Relaxed crystal structures

CuSnO3 (P-1), relaxed in r2SCAN+U:
{"group": "P-1", "cell": {"a": 5.387, "b": 5.978, "c": 5.688, "alpha": 51.93, "beta": 57.38, "gamma": 57.82}, "sites": [["Cu", "2i", 0.3442, 0.3599, 0.3575], ["Sn", "2i", 0.1533, 0.1531, 0.144], ["O", "2i", 0.5725, 0.8991, 0.2457], ["O", "2i", 0.2581, 0.5448, 0.9532], ["O", "2i", 0.9902, 0.2155, 0.538]]}

Cu2SnO4 (I41/amd), relaxed in r2SCAN+U:
{"group": "I4_1/amd", "origin": 2, "cell": {"a": 5.751, "c": 9.982}, "sites": [["Sn", "4a", 0, 0.75, 0.125], ["Cu", "8d", 0, 0, 0.5], ["O", "16h", 0, 0.4813, 0.2474]]}

CuSnO3 (Ibca), relaxed in r2SCAN+U:
{"group": "Ibca", "cell": {"a": 9.812, "b": 9.717, "c": 9.726}, "sites": [["Sn", "8b", 0.25, 0.25, 0.25], ["Cu", "8c", 0.4684, 0, 0.25], ["Cu", "8d", 0.25, 0.4733, 0], ["Sn", "8e", 0, 0.25, 0.4586], ["O", "16f", 0.3724, 0.1655, 0.4011], ["O", "16f", 0.396, 0.3782, 0.1756], ["O", "16f", 0.155, 0.3891, 0.3848]]}

CuSnO3 (Ibca), relaxed in r2SCANh:
{"group": "Ibca", "cell": {"a": 9.781, "b": 9.683, "c": 9.689}, "sites": [["Sn", "8b", 0.25, 0.25, 0.25], ["Cu", "8c", 0.4688, 0, 0.25], ["Cu", "8d", 0.25, 0.474, 0], ["Sn", "8e", 0, 0.25, 0.4584], ["O", "16f", 0.3715, 0.166, 0.4021], ["O", "16f", 0.3969, 0.3773, 0.1769], ["O", "16f", 0.155, 0.3897, 0.3846]]}

Cu3SnO5 (Pna21), relaxed in r2SCAN+U:
{"group": "Pna2_1", "cell": {"a": 10.393, "b": 3.112, "c": 12.282}, "sites": [["Cu", "4a", 0.9773, 0.674, 0.114], ["Cu", "4a", 0.2381, 0.6609, 0.2204], ["Cu", "4a", 0.2081, 0.1995, 0.0098], ["Sn", "4a", 0.0217, 0.2188, 0.3381], ["O", "4a", 0.1489, 0.7196, 0.3658], ["O", "4a", 0.3051, 0.6828, 0.0724], ["O", "4a", 0.0989, 0.2749, 0.1811], ["O", "4a", 0.41, 0.7799, 0.2718], ["O", "4a", 0.4205, 0.2337, 0.478]]}

Cu3SnO5 (P212121), relaxed in r2SCAN+U:
{"group": "P2_12_12_1", "cell": {"a": 5.216, "b": 6.207, "c": 12.271}, "sites": [["Cu", "4a", 0.2776, 0.3544, 0.3065], ["Cu", "4a", 0.2493, 0.8539, 0.3023], ["Cu", "4a", 0.818, 0.6322, 0.4164], ["Sn", "4a", 0.8259, 0.1245, 0.4143], ["O", "4a", 0.6285, 0.3927, 0.3539], ["O", "4a", 0.6013, 0.8936, 0.3425], ["O", "4a", 0.1034, 0.365, 0.4491], ["O", "4a", 0.0643, 0.8651, 0.4443], ["O", "4a", 0.0041, 0.1611, 0.2617]]}

Cu3SnO5 (C2/c), relaxed in r2SCAN+U:
{"group": "I2/a", "cell": {"a": 9.5, "b": 9.479, "c": 9.427, "beta": 93.95}, "sites": [["Cu", "4d", 0.25, 0.25, 0.25], ["Cu", "4e", 0.25, 0.4786, 0], ["Cu", "8f", 0.0094, 0.2712, 0.4729], ["Cu", "8f", 0.4344, 0.0094, 0.2734], ["Sn", "4c", 0.75, 0.25, 0.25], ["Sn", "4e", 0.75, 0.0225, 0], ["O", "8f", 0.1596, 0.3647, 0.381], ["O", "8f", 0.8535, 0.1228, 0.4035], ["O", "8f", 0.3706, 0.1536, 0.4024], ["O", "8f", 0.6081, 0.3519, 0.372], ["O", "8f", 0.6169, 0.0945, 0.1568]]}

Cu2SnO4 (P-1), relaxed in r2SCAN+U:
{"group": "P-1", "cell": {"a": 3.23, "b": 5.155, "c": 5.144, "alpha": 83.97, "beta": 77.99, "gamma": 84.14}, "sites": [["Sn", "1a", 0, 0, 0], ["Cu", "1e", 0.5, 0.5, 0], ["Cu", "1h", -0.5, 0.5, 0.5], ["O", "2i", 0.4658, 0.8073, 0.2068], ["O", "2i", 0.8613, 0.3125, 0.2261]]}

CuSnO3 (Cc), relaxed in r2SCAN+U:
{"group": "Cc", "cell": {"a": 9.73, "b": 5.194, "c": 5.726, "beta": 129.38}, "sites": [["Cu", "4a", 0.286, 0.2478, 0.714], ["Sn", "4a", -0.0081, 0.2516, 0.0093], ["O", "4a", 0.8904, 0.4655, 0.6302], ["O", "4a", 0.2376, 0.4096, 0.278], ["O", "4a", 0.0402, 0.9059, 0.9029]]}
